Relaxed point defects in Sr2SnSe5 (P21212)

Each is one defect in a periodic cell, named by the atoms that it adds and removes. Nearby atoms may have rearranged, and its site needn't be the most stable one. Unless it was free, the lattice is the bulk crystal's, which may come from another functional.

As in place of one Se atom (AsSe79Sn16Sr32, charge -1), relaxed in r2SCAN+rVV10:
128
Lattice="-12.1134 0 8.6085 -12.1134 0 -8.6085 0 -16.5695 0" pbc="T T T"
Se -13.71 -12.401 -6.611
Se -10.516 -4.166 -6.615
Sr -15.107 -15.412 -6.359
Sr -10.742 -13.663 -6.395
Sr -13.483 -2.906 -6.395
Sr -9.117 -1.158 -6.36
Se -12.113 -8.285 -6.181
As -12.11 0 -5.659
Se -6.754 -10.103 -4.407
Se -15.243 -9.476 -4.416
Se -8.984 -7.091 -4.415
Se -17.471 -6.466 -4.408
Se -13.705 -5.276 -4.351
Sn -6.718 -14.817 -4.339
Se -16.572 -13.554 -4.267
Se -10.521 -11.294 -4.349
Se -7.653 -3.016 -4.269
Sn -17.506 -1.755 -4.34
Se -9.204 -15.376 -4.218
Se -12.813 -14.767 -4.192
Sn -12.762 -10.044 -4.226
Sn -11.466 -6.529 -4.224
Se -11.412 -1.805 -4.193
Se -15.022 -1.195 -4.214
Se -18.167 -8.282 -2.978
Se -6.059 -8.287 -2.978
Se -18.159 -16.553 -2.395
Se -13.646 -12.136 -2.37
Se -10.58 -4.434 -2.369
Se -6.065 -0.017 -2.394
Se -12.114 -8.287 -2.346
Sr -16.759 -11.235 -2.195
Sr -4.655 -11.247 -2.203
Sr -9.102 -9.468 -2.231
Sr -15.123 -7.101 -2.232
Sr -19.57 -5.322 -2.204
Sr -7.467 -5.334 -2.195
Sr -15.162 -15.4 -2.116
Sr -3.085 -15.423 -2.095
Sr -10.716 -13.6 -2.111
Sr -13.507 -2.969 -2.11
Sr -9.064 -1.169 -2.117
Sr -21.14 -1.144 -2.096
Se -7.66 -12.452 -2.003
Se -19.762 -12.44 -2.004
Se -16.564 -4.117 -2.004
Se -4.464 -4.129 -2.003
Se -12.111 0 -1.398
Sn -13.199 -11.076 -0.088
Sn -1.089 -11.127 -0.123
Se -18.906 -10.077 -0.096
Se -6.781 -10.089 -0.092
Se -15.112 -9.403 -0.079
Se -2.984 -9.432 -0.114
Se -9.114 -7.166 -0.079
Se -21.242 -7.138 -0.116
Se -17.445 -6.479 -0.093
Se -5.321 -6.492 -0.095
Sn -11.028 -5.492 -0.086
Sn -23.138 -5.444 -0.124
Se -0.743 -14.77 0.038
Se -16.701 -13.671 0.039
Se -4.591 -13.682 0.043
Se -22.762 -11.18 -0.046
Se -10.641 -11.175 -0.032
Se -13.586 -5.394 -0.032
Se -1.464 -5.39 -0.049
Se -19.635 -2.886 0.041
Se -7.525 -2.9 0.038
Se -23.482 -1.8 0.038
Se -21.148 -15.412 0.098
Se -9.043 -15.42 0.095
Se -12.85 -14.778 0.084
Sn -19.259 -13.719 0.121
Sn -7.147 -13.729 0.119
Sn -17.079 -2.841 0.119
Sn -4.966 -2.848 0.121
Se -11.375 -1.791 0.085
Se -15.183 -1.151 0.096
Se -3.075 -1.157 0.098
Se -18.181 -8.278 1.381
Se -6.046 -8.29 1.382
Se -13.709 -12.374 2.025
Se -10.517 -4.196 2.027
Sr -16.74 -11.253 2.09
Sr -4.61 -11.257 2.084
Sr -9.119 -9.456 2.096
Sr -21.253 -9.448 2.088
Sr -15.107 -7.113 2.096
Sr -2.973 -7.121 2.087
Sr -19.617 -5.312 2.083
Sr -7.488 -5.317 2.091
Sr -15.167 -15.393 2.229
Sr -10.717 -13.609 2.189
Sr -13.509 -2.96 2.19
Sr -9.058 -1.176 2.229
Se -7.594 -12.661 2.418
Se -19.722 -12.649 2.415
Se -12.113 -8.284 2.408
Se -16.631 -3.91 2.418
Se -4.505 -3.92 2.415
Se -18.18 0.001 2.369
Se -6.044 -0.003 2.368
Se -12.113 0 2.977
Sn -6.688 -14.826 4.249
Se -6.743 -10.102 4.205
Se -15.251 -9.471 4.189
Se -8.976 -7.1 4.19
Se -17.484 -6.467 4.204
Se -16.58 -13.566 4.347
Se -10.519 -11.295 4.263
Se -13.708 -5.274 4.263
Se -7.645 -3.003 4.345
Sn -17.536 -1.746 4.251
Se -9.179 -15.363 4.411
Se -12.812 -14.748 4.393
Sn -12.767 -10.044 4.354
Sn -11.459 -6.525 4.355
Se -11.414 -1.821 4.394
Se -15.046 -1.206 4.413
Se -13.648 -12.18 6.174
Se -12.113 -8.285 6.234
Se -10.58 -4.392 6.172
Sr -9.104 -9.462 6.372
Sr -15.123 -7.108 6.372
Sr -10.675 -13.6 6.522
Sr -13.551 -2.97 6.521
Se -12.113 0 7.196

As in place of one Se atom (AsSe79Sn16Sr32, charge +1), relaxed in r2SCAN+rVV10:
128
Lattice="-12.1134 0 8.6085 -12.1134 0 -8.6085 0 -16.5695 0" pbc="T T T"
Se -13.723 -12.416 -6.621
Se -10.498 -4.152 -6.634
Sr -10.727 -13.555 -6.456
Sr -15.055 -7.194 -6.515
Sr -13.479 -3.101 -6.511
Se -12.104 -8.295 -6.162
As -12.714 -0.238 -5.252
Sn -17.564 -1.864 -4.493
Sn -6.748 -14.814 -4.412
Se -6.75 -10.079 -4.43
Se -15.243 -9.497 -4.405
Se -8.975 -7.087 -4.421
Se -17.474 -6.477 -4.415
Se -9.252 -15.391 -4.258
Se -16.578 -13.573 -4.259
Se -10.533 -11.311 -4.337
Se -13.692 -5.278 -4.348
Se -7.657 -3.008 -4.259
Se -12.801 -14.729 -4.185
Sn -12.761 -10.038 -4.203
Sn -11.454 -6.544 -4.199
Se -11.367 -1.827 -4.189
Se -14.875 -1.11 -4.195
Se -18.171 -8.286 -2.989
Se -6.052 -8.267 -2.999
Se -18.042 -0.125 -2.521
Se -6.084 -16.55 -2.444
Se -13.639 -12.144 -2.365
Se -10.569 -4.452 -2.372
Se -12.114 -8.289 -2.327
Sr -16.767 -11.234 -2.188
Sr -4.666 -11.23 -2.228
Sr -9.098 -9.466 -2.231
Sr -15.132 -7.1 -2.239
Sr -19.57 -5.33 -2.223
Sr -7.457 -5.342 -2.19
Sr -15.142 -15.353 -2.058
Sr -3.077 -15.402 -2.12
Sr -10.677 -13.589 -2.06
Se -16.547 -4.022 -2.119
Sr -13.472 -2.997 -2.063
Sr -21.153 -1.186 -2.11
Sr -9.03 -1.131 -2.08
Se -19.77 -12.428 -1.995
Se -7.676 -12.433 -2.033
Se -4.457 -4.118 -1.981
Se -12.095 -16.558 -1.337
Se -22.773 -11.17 -0.052
Sn -13.189 -11.07 -0.081
Sn -1.099 -11.143 -0.143
Se -18.908 -10.068 -0.091
Se -6.772 -10.056 -0.081
Se -15.11 -9.409 -0.09
Se -2.987 -9.449 -0.12
Se -9.114 -7.173 -0.081
Se -21.237 -7.134 -0.115
Se -17.436 -6.469 -0.105
Sn -11.038 -5.516 -0.089
Sn -23.122 -5.442 -0.143
Se -1.455 -5.429 -0.062
Se -16.72 -13.68 0.043
Se -4.615 -13.635 -0.02
Se -10.634 -11.169 -0.022
Se -5.292 -6.461 -0.039
Se -13.597 -5.403 -0.037
Se -19.616 -2.907 -0.001
Se -7.537 -2.895 0.047
Se -21.139 -15.433 0.087
Se -9.037 -15.408 0.105
Se -12.837 -14.756 0.127
Se -0.725 -14.799 0.091
Sn -19.274 -13.707 0.12
Sn -7.168 -13.693 0.095
Sn -17.061 -2.817 0.063
Sn -4.992 -2.789 0.091
Se -23.49 -1.768 0.086
Se -11.367 -1.807 0.103
Se -15.16 -1.135 0.091
Se -3.063 -1.143 0.128
Se -18.169 -8.253 1.357
Se -6.038 -8.28 1.409
Se -13.707 -12.389 2.015
Se -10.534 -4.194 2.004
Sr -3.14 -15.277 2.12
Sr -16.727 -11.246 2.081
Sr -4.621 -11.237 2.079
Sr -9.122 -9.453 2.104
Sr -21.259 -9.432 2.09
Sr -15.102 -7.121 2.093
Sr -19.604 -5.314 2.075
Sr -7.53 -5.342 2.085
Sr -15.164 -15.393 2.241
Sr -10.704 -13.6 2.211
Sr -13.522 -2.963 2.197
Sr -21.144 -1.221 2.183
Sr -9.097 -1.173 2.232
Se -18.181 -16.567 2.321
Se -6.051 -0.027 2.296
Se -7.574 -12.676 2.421
Se -19.726 -12.64 2.418
Se -12.114 -8.287 2.398
Se -16.644 -3.884 2.376
Se -4.54 -3.867 2.442
Se -12.116 -16.563 2.977
Sn -6.677 -14.86 4.197
Se -6.747 -10.11 4.209
Se -15.247 -9.477 4.182
Se -8.991 -7.102 4.198
Se -17.472 -6.445 4.202
Sn -17.539 -1.733 4.209
Se -16.612 -13.563 4.325
Se -10.52 -11.295 4.273
Sn -12.765 -10.044 4.346
Sn -11.475 -6.54 4.35
Se -13.714 -5.277 4.265
Se -7.723 -3.04 4.299
Se -9.153 -15.386 4.437
Se -12.802 -14.741 4.397
Se -11.43 -1.82 4.391
Se -15.054 -1.207 4.419
Se -13.662 -12.206 6.167
Se -12.122 -8.291 6.236
Se -10.581 -4.374 6.172
Sr -9.111 -9.454 6.373
Sr -15.127 -7.124 6.363
Sr -10.675 -13.6 6.521
Sr -13.545 -2.973 6.51
Se -12.116 -16.568 7.203

As in place of one Se atom (AsSe79Sn16Sr32, charge +3), relaxed in r2SCAN+rVV10:
128
Lattice="-12.1134 0 8.6085 -12.1134 0 -8.6085 0 -16.5695 0" pbc="T T T"
Se -13.714 -12.385 -6.595
Se -10.482 -4.227 -6.549
Sr -10.64 -13.675 -6.4
Sr -13.674 -2.818 -6.445
Sr -15.218 -15.432 -6.348
Sr -9.05 -1.129 -6.338
Se -12.053 -8.477 -6.17
Se -12.134 -0.004 -5.706
Sn -12.985 -10.711 -4.687
Se -6.624 -10.202 -4.366
Se -8.856 -7.362 -4.422
Se -17.501 -6.452 -4.4
Sn -11.542 -5.273 -4.4
Sn -17.581 -1.726 -4.368
Sn -6.691 -14.819 -4.313
Se -16.6 -13.569 -4.264
Se -10.528 -11.323 -4.285
Se -15.142 -9.423 -4.307
Se -14.027 -5.022 -4.31
Se -9.184 -15.364 -4.176
Se -12.807 -14.789 -4.227
Se -7.658 -3.02 -4.249
Se -11.458 -1.776 -4.227
Se -15.099 -1.162 -4.172
As -11.176 -7.774 -4.052
Se -18.168 -8.29 -2.985
Se -5.987 -8.364 -2.938
Se -13.688 -12.354 -2.474
Se -18.191 -16.559 -2.396
Se -6.074 0.001 -2.37
Se -10.485 -4.154 -2.319
Sr -16.772 -11.273 -2.197
Sr -4.599 -11.286 -2.155
Sr -8.935 -9.61 -2.227
Sr -15.233 -7.043 -2.22
Sr -19.593 -5.327 -2.166
Sr -7.407 -5.34 -2.19
Sr -15.214 -15.408 -2.072
Sr -3.105 -15.404 -2.082
Sr -10.663 -13.655 -2.05
Sr -21.137 -1.149 -2.072
Sr -9.044 -1.11 -2.075
Se -19.769 -12.45 -1.996
Se -7.611 -12.514 -1.992
Se -4.467 -4.14 -1.976
Sr -13.658 -2.844 -2.008
Se -16.625 -4.109 -1.922
Se -12.127 -0.013 -1.335
Sn -13.188 -11.164 -0.186
Sn -1.02 -11.042 -0.176
Se -15.014 -9.414 -0.192
Se -9.182 -7.179 -0.223
Se -10.65 -11.153 -0.097
Se -18.859 -10.112 -0.129
Se -17.44 -6.492 -0.065
Se -5.319 -6.484 -0.064
Sn -23.215 -5.646 -0.124
Sn -11.064 -5.508 -0.061
Se -13.587 -5.421 -0.127
Se -22.723 -11.223 -0.023
Se -6.75 -10.096 -0.041
Se -2.94 -9.408 -0.011
Se -21.226 -7.196 -0.01
Se -1.503 -5.4 0.045
Se -7.591 -2.908 0.022
Se -21.145 -15.426 0.111
Se -9.043 -15.418 0.143
Se -12.865 -14.777 0.13
Se -0.723 -14.807 0.089
Sn -19.249 -13.737 0.121
Se -16.703 -13.689 0.053
Se -4.574 -13.66 0.094
Se -19.702 -2.928 0.1
Sn -5.042 -2.813 0.098
Se -23.525 -1.797 0.081
Se -11.406 -1.8 0.143
Se -3.145 -1.121 0.079
Sn -7.139 -13.736 0.172
Sn -17.138 -2.846 0.202
Se -15.251 -1.143 0.158
Se -18.123 -8.337 1.376
Se -6.069 -8.274 1.412
Se -13.694 -12.421 1.945
Se -10.56 -4.21 2.031
Sr -16.676 -11.276 2.069
Sr -4.673 -11.226 2.141
Sr -21.082 -9.636 2.083
Sr -9.139 -9.438 2.093
Sr -15.085 -7.142 2.099
Sr -3.029 -7.1 2.146
Sr -19.541 -5.367 2.118
Sr -7.519 -5.303 2.09
Sr -10.718 -13.616 2.21
Sr -13.555 -2.948 2.238
Sr -15.173 -15.405 2.265
Sr -9.088 -1.171 2.263
Se -18.178 -16.565 2.39
Se -6.104 -16.558 2.361
Se -19.686 -12.668 2.428
Se -12.092 -8.236 2.397
Se -4.603 -3.857 2.399
Se -7.621 -12.645 2.452
Se -16.642 -3.933 2.477
Se -12.128 -0.014 3.025
Se -6.761 -10.107 4.215
Se -15.199 -9.512 4.2
Se -8.979 -7.077 4.211
Se -17.48 -6.525 4.241
Sn -6.736 -14.813 4.266
Se -10.531 -11.285 4.265
Sn -12.718 -9.977 4.335
Se -13.715 -5.285 4.289
Sn -17.541 -1.739 4.279
Se -9.214 -15.369 4.432
Se -12.814 -14.761 4.44
Se -16.564 -13.564 4.354
Sn -11.454 -6.498 4.366
Se -7.686 -3.02 4.37
Se -11.438 -1.827 4.449
Se -15.058 -1.209 4.45
Se -13.642 -12.202 6.242
Se -12.095 -8.267 6.266
Se -10.603 -4.421 6.295
Sr -9.09 -9.466 6.379
Sr -15.12 -7.13 6.399
Sr -10.666 -13.607 6.526
Sr -13.589 -2.989 6.542
Se -12.125 -0.017 7.256

As in place of one Se atom (AsSe79Sn16Sr32, atomic moments summing to 0.5 μB), loosely relaxed in r2SCAN+rVV10:
128
Lattice="-12.1134 0 8.6085 -12.1134 0 -8.6085 0 -16.5695 0" pbc="T T T"
Se -13.72 -12.455 -6.647
Se -10.505 -4.115 -6.648
Sr -9.157 -9.431 -6.508
Sr -15.16 -15.405 -6.38
Sr -10.724 -13.597 -6.409
Sr -13.501 -2.972 -6.41
Sr -9.064 -1.165 -6.38
Se -12.113 -8.285 -6.115
Se -12.112 -0.001 -5.637
Sn -6.699 -14.819 -4.366
Se -6.717 -10.104 -4.429
Se -15.225 -9.477 -4.385
Se -9.002 -7.093 -4.384
Se -17.509 -6.466 -4.431
Sn -17.525 -1.75 -4.364
Se -16.581 -13.565 -4.268
Se -10.516 -11.295 -4.321
Se -13.71 -5.274 -4.324
Se -7.643 -3.005 -4.269
Se -9.185 -15.366 -4.199
Se -12.808 -14.756 -4.209
Se -11.416 -1.814 -4.208
Se -15.039 -1.204 -4.198
Sn -12.724 -9.973 -4.089
Sn -11.504 -6.601 -4.089
Se -18.203 -8.286 -2.999
Se -6.023 -8.283 -2.999
Se -6.051 -16.565 -2.408
Se -13.668 -12.222 -2.415
Se -10.556 -4.347 -2.415
Se -18.175 -0.003 -2.407
Sr -8.965 -9.534 -2.257
Sr -15.26 -7.036 -2.26
Sr -16.779 -11.242 -2.211
Sr -4.637 -11.25 -2.207
Sr -19.588 -5.32 -2.207
Sr -7.446 -5.327 -2.211
Sr -15.19 -15.416 -2.096
Sr -3.063 -15.417 -2.095
Sr -10.672 -13.606 -2.093
As -12.113 -8.29 -2.111
Sr -13.552 -2.964 -2.093
Sr -21.161 -1.152 -2.096
Sr -9.035 -1.153 -2.097
Se -7.633 -12.478 -2.019
Se -19.772 -12.442 -2.005
Se -16.591 -4.092 -2.019
Se -4.453 -4.128 -2.005
Se -12.112 0 -1.378
Se -15.075 -9.41 -0.157
Se -9.149 -7.158 -0.156
Se -10.644 -11.168 -0.07
Sn -13.204 -11.14 -0.134
Sn -1.092 -11.149 -0.133
Se -18.908 -10.079 -0.095
Se -6.76 -10.093 -0.08
Se -2.97 -9.439 -0.11
Se -21.255 -7.132 -0.11
Se -17.465 -6.476 -0.081
Se -5.317 -6.49 -0.096
Sn -23.133 -5.422 -0.133
Se -13.579 -5.404 -0.075
Sn -11.019 -5.425 -0.132
Se -16.708 -13.677 0.036
Se -4.589 -13.685 0.041
Se -22.766 -11.171 -0.044
Se -1.459 -5.399 -0.046
Se -19.636 -2.885 0.039
Se -7.516 -2.893 0.034
Se -21.156 -15.409 0.105
Se -9.039 -15.419 0.105
Se -12.848 -14.776 0.094
Se -0.742 -14.772 0.089
Sn -19.263 -13.717 0.12
Sn -7.138 -13.734 0.119
Sn -4.961 -2.853 0.12
Sn -17.087 -2.837 0.12
Se -23.482 -1.798 0.088
Se -11.377 -1.793 0.094
Se -15.187 -1.152 0.105
Se -3.069 -1.16 0.105
Se -18.176 -8.285 1.38
Se -6.05 -8.284 1.38
Se -13.706 -12.392 1.999
Se -10.519 -4.175 2
Sr -16.725 -11.257 2.07
Sr -4.588 -11.259 2.088
Sr -9.129 -9.444 2.076
Sr -15.095 -7.125 2.075
Sr -2.955 -7.139 2.099
Sr -19.637 -5.311 2.088
Sr -7.501 -5.312 2.071
Sr -15.159 -15.396 2.233
Sr -10.708 -13.614 2.194
Sr -13.517 -2.956 2.194
Sr -9.065 -1.174 2.233
Se -18.168 -16.564 2.346
Se -6.056 -0.008 2.346
Se -19.707 -12.655 2.425
Se -7.59 -12.661 2.415
Se -12.112 -8.284 2.394
Se -16.633 -3.91 2.415
Se -4.518 -3.915 2.425
Se -12.112 -0.001 2.962
Sn -6.698 -14.834 4.239
Se -6.751 -10.111 4.186
Se -15.237 -9.482 4.171
Se -8.988 -7.088 4.173
Se -17.474 -6.458 4.185
Se -13.708 -5.278 4.249
Sn -17.526 -1.736 4.24
Se -16.573 -13.562 4.337
Se -10.517 -11.293 4.251
Sn -12.755 -10.036 4.347
Sn -11.47 -6.535 4.349
Se -7.652 -3.008 4.336
Se -9.185 -15.364 4.413
Se -12.806 -14.749 4.382
Se -11.419 -1.822 4.382
Se -15.039 -1.206 4.414
Se -13.645 -12.197 6.163
Se -12.113 -8.285 6.236
Se -10.58 -4.374 6.163
Sr -9.11 -9.459 6.368
Sr -15.116 -7.111 6.367
Sr -10.682 -13.603 6.523
Sr -13.542 -2.967 6.523
Se -12.112 0 7.208

As in place of one Se atom (AsSe79Sn16Sr32, charge +2, atomic moments summing to 0.6 μB), relaxed in r2SCAN+rVV10:
128
Lattice="-12.1134 0 8.6085 -12.1134 0 -8.6085 0 -16.5695 0" pbc="T T T"
Se -13.682 -12.584 -6.863
Sr -15.064 -7.192 -6.504
Se -10.518 -4.165 -6.488
Sr -13.508 -3.103 -6.478
Sr -10.665 -13.555 -6.444
Sr -9.011 -1.217 -6.389
Se -12.108 -8.263 -6.162
As -12.705 -0.222 -5.255
Sn -17.568 -1.893 -4.47
Sn -6.737 -14.818 -4.397
Se -6.771 -10.064 -4.424
Se -15.23 -9.567 -4.445
Se -8.97 -7.093 -4.404
Se -17.513 -6.47 -4.409
Se -16.572 -13.565 -4.265
Se -10.567 -11.296 -4.343
Se -13.722 -5.273 -4.328
Se -9.24 -15.391 -4.244
Se -12.817 -14.684 -4.244
Sn -12.73 -9.943 -4.151
Sn -11.437 -6.47 -4.224
Se -7.636 -3.011 -4.248
Se -14.865 -1.083 -4.208
Se -11.367 -1.776 -4.13
Se -18.2 -8.28 -2.986
Se -6.054 -8.259 -2.992
Se -18.013 -0.123 -2.521
Se -6.055 -16.554 -2.441
Se -10.563 -4.424 -2.406
Se -13.639 -12.139 -2.314
Se -12.108 -8.221 -2.3
Sr -16.77 -11.24 -2.179
Sr -4.691 -11.236 -2.242
Sr -9.107 -9.457 -2.226
Sr -15.155 -7.103 -2.245
Sr -19.578 -5.271 -2.182
Sr -7.448 -5.345 -2.185
Sr -3.058 -15.413 -2.108
Sr -15.122 -15.331 -2.059
Sr -10.69 -13.589 -2.066
Se -16.559 -3.985 -2.132
Sr -13.488 -2.983 -2.063
Sr -21.101 -1.15 -2.107
Sr -9.002 -1.124 -2.07
Se -19.762 -12.426 -1.977
Se -7.69 -12.423 -2.037
Se -4.442 -4.141 -1.979
Se -12.101 -16.531 -1.329
Sn -1.066 -11.093 -0.278
Se -22.758 -11.16 -0.069
Sn -13.179 -11.036 -0.055
Se -18.927 -10.058 -0.096
Se -6.779 -10.053 -0.08
Se -2.998 -9.475 -0.108
Se -15.13 -9.406 -0.089
Se -9.123 -7.161 -0.072
Se -21.255 -7.11 -0.122
Se -17.447 -6.461 -0.109
Sn -11.037 -5.489 -0.128
Se -1.444 -5.423 -0.053
Se -4.626 -13.653 -0.034
Se -10.625 -11.179 -0.017
Se -5.284 -6.462 -0.035
Sn -23.115 -5.406 -0.03
Se -13.598 -5.402 -0.046
Se -19.608 -2.886 0.027
Se -7.52 -2.896 0.042
Se -21.12 -15.429 0.105
Se -9.036 -15.411 0.097
Se -12.823 -14.761 0.141
Sn -19.253 -13.698 0.138
Se -16.695 -13.666 0.06
Sn -7.173 -13.699 0.077
Sn -17.055 -2.8 0.075
Sn -4.979 -2.8 0.086
Se -11.357 -1.816 0.098
Se -23.514 -1.715 0.071
Se -3.046 -1.158 0.122
Se -15.152 -1.126 0.095
Se -0.763 -14.69 0.216
Se -6.038 -8.279 1.414
Se -18.185 -8.239 1.351
Se -10.531 -4.128 1.932
Sr -3.206 -15.336 2.126
Se -13.682 -12.296 2.119
Sr -4.66 -11.274 2.056
Sr -16.758 -11.222 2.095
Sr -9.108 -9.456 2.109
Sr -21.268 -9.408 2.093
Sr -15.131 -7.116 2.085
Sr -19.595 -5.311 2.097
Sr -7.546 -5.321 2.077
Sr -10.669 -13.62 2.215
Sr -13.517 -2.973 2.184
Sr -9.079 -1.166 2.218
Se -18.168 -16.566 2.331
Sr -15.155 -15.4 2.254
Se -12.163 -8.439 2.26
Se -6.063 -0.06 2.294
Se -7.563 -12.69 2.41
Se -19.715 -12.627 2.431
Se -16.624 -3.893 2.375
Se -4.543 -3.871 2.45
Se -12.093 -0.024 2.946
Sn -6.658 -14.875 4.185
Sn -12.858 -10.308 4.191
Se -6.758 -10.109 4.215
Se -15.276 -9.46 4.185
Se -9.1 -6.994 4.248
Sn -11.619 -6.853 4.212
Se -17.461 -6.442 4.211
Sn -17.523 -1.737 4.211
Se -16.604 -13.567 4.326
Se -10.484 -11.323 4.267
Se -13.627 -5.311 4.274
Se -7.739 -3.038 4.295
Se -9.134 -15.385 4.437
Se -12.77 -14.791 4.398
Se -11.403 -1.84 4.371
Se -15.037 -1.217 4.416
Se -13.684 -12.276 6.105
Se -12.188 -8.463 6.157
Sr -9.131 -9.445 6.364
Sr -15.115 -7.141 6.369
Se -10.517 -4.094 6.427
Sr -10.649 -13.617 6.529
Sr -13.558 -2.974 6.504
Se -12.089 -0.034 7.143

One Sn vacancy (Se80Sn15Sr32), relaxed in r2SCAN+rVV10:
127
Lattice="-12.1134 0 8.6085 -12.1134 0 -8.6085 -24.2268 -16.5695 0" pbc="T T T"
Sr -28.832 -11.255 -6.548
Sr -19.578 -5.363 -6.53
Sr -34.894 -13.6 -6.401
Se -24.216 -8.221 -6.371
Sr -13.493 -2.955 -6.412
Se -31.797 -12.648 -6.196
Se -16.598 -3.943 -6.162
Se -12.07 -0.058 -5.577
Sn -23.53 -6.332 -4.515
Sn -30.892 -14.809 -4.38
Se -22.7 -11.263 -4.369
Se -30.981 -10.08 -4.435
Sn -24.786 -9.786 -4.371
Se -27.312 -9.51 -4.444
Se -21.076 -7.122 -4.428
Se -17.442 -6.476 -4.388
Se -28.665 -13.544 -4.281
Se -19.823 -3.018 -4.315
Se -33.381 -15.332 -4.199
Se -36.995 -14.794 -4.182
Sn -17.507 -1.867 -4.24
Se -11.341 -1.866 -4.187
Se -15.028 -1.187 -4.205
Se -30.284 -8.269 -3.008
Se -18.167 -8.287 -2.969
Se -24.181 -8.128 -2.476
Se -22.68 -4.326 -2.497
Se -30.233 -16.533 -2.412
Se -37.892 -12.26 -2.442
Se -25.816 -12.309 -2.353
Se -18.185 -0.031 -2.375
Sr -21.258 -9.438 -2.26
Sr -27.204 -7.124 -2.264
Sr -28.841 -11.24 -2.202
Sr -33.313 -9.384 -2.197
Sr -15.108 -7.03 -2.176
Sr -19.609 -5.336 -2.242
Se -16.681 -3.956 -2.165
Sr -39.427 -15.415 -2.108
Sr -27.253 -15.376 -2.089
Sr -34.861 -13.577 -2.089
Sr -22.821 -13.587 -2.091
Sr -21.187 -1.166 -2.119
Sr -8.94 -1.021 -2.077
Se -31.849 -12.417 -1.993
Sr -13.612 -2.927 -2.034
Se -12.048 -0.052 -1.424
Sn -37.43 -11.107 -0.156
Sn -23.15 -5.42 -0.213
Se -34.878 -11.16 -0.066
Sn -25.322 -11.185 -0.124
Se -30.968 -10.074 -0.102
Se -18.938 -10.071 -0.099
Se -27.171 -9.449 -0.106
Se -15.118 -9.441 -0.132
Se -21.265 -7.115 -0.114
Se -33.164 -7.038 -0.13
Se -29.462 -6.503 -0.079
Se -17.503 -6.465 -0.079
Se -25.695 -5.384 -0.052
Se -11.309 -1.906 -0.059
Se -37.038 -14.826 0.04
Se -40.944 -13.673 0.019
Se -22.768 -11.181 -0.037
Se -13.871 -5.157 -0.017
Se -19.659 -2.864 0.011
Se -45.383 -15.408 0.093
Se -33.245 -15.369 0.117
Sn -43.495 -13.713 0.104
Sn -31.348 -13.674 0.146
Se -28.799 -13.67 0.056
Se -11.167 -5.808 0.057
Se -7.528 -2.891 0.051
Sn -17.109 -2.786 0.065
Se -23.474 -1.825 0.099
Se -3.072 -1.151 0.115
Se -15.205 -1.103 0.087
Se -24.931 -14.818 0.187
Sn -4.961 -2.847 0.159
Se -30.217 -8.297 1.384
Se -18.2 -8.265 1.365
Se -37.939 -12.458 1.907
Se -22.629 -4.097 1.879
Sr -33.323 -9.385 2.035
Sr -15.112 -7.054 2.036
Se -10.688 -4.501 1.984
Se -25.789 -12.357 2.112
Sr -28.85 -11.24 2.096
Sr -21.24 -9.415 2.085
Sr -27.193 -7.118 2.097
Sr -19.648 -5.257 2.069
Sr -13.578 -2.975 2.146
Sr -39.389 -15.393 2.217
Sr -34.941 -13.582 2.18
Sr -21.162 -1.158 2.228
Sr -9.053 -1.133 2.221
Sr -27.294 -15.409 2.256
Se -24.277 -8.457 2.275
Se -18.174 -0.001 2.348
Se -31.827 -12.638 2.441
Se -16.724 -3.829 2.402
Se -6.034 -0.073 2.398
Se -12.105 -0.024 2.889
Sn -30.911 -14.9 4.243
Se -30.987 -10.091 4.199
Se -27.37 -9.455 4.206
Sn -23.727 -6.91 4.225
Se -17.509 -6.439 4.187
Sn -17.536 -1.754 4.235
Se -37.011 -14.791 4.328
Se -22.586 -11.28 4.273
Sn -24.965 -10.298 4.308
Se -21.212 -6.9 4.277
Se -25.645 -5.264 4.328
Se -13.778 -5.251 4.257
Se -11.413 -1.858 4.309
Se -33.415 -15.349 4.414
Se -28.716 -13.57 4.352
Se -19.815 -2.995 4.399
Se -15.046 -1.185 4.41
Se -24.285 -8.431 6.226
Sr -28.918 -11.23 6.394
Sr -19.461 -5.309 6.48
Sr -13.55 -2.962 6.494
Se -31.903 -12.423 6.604
Se -16.554 -4.093 6.624
Se -36.347 -16.555 7.265
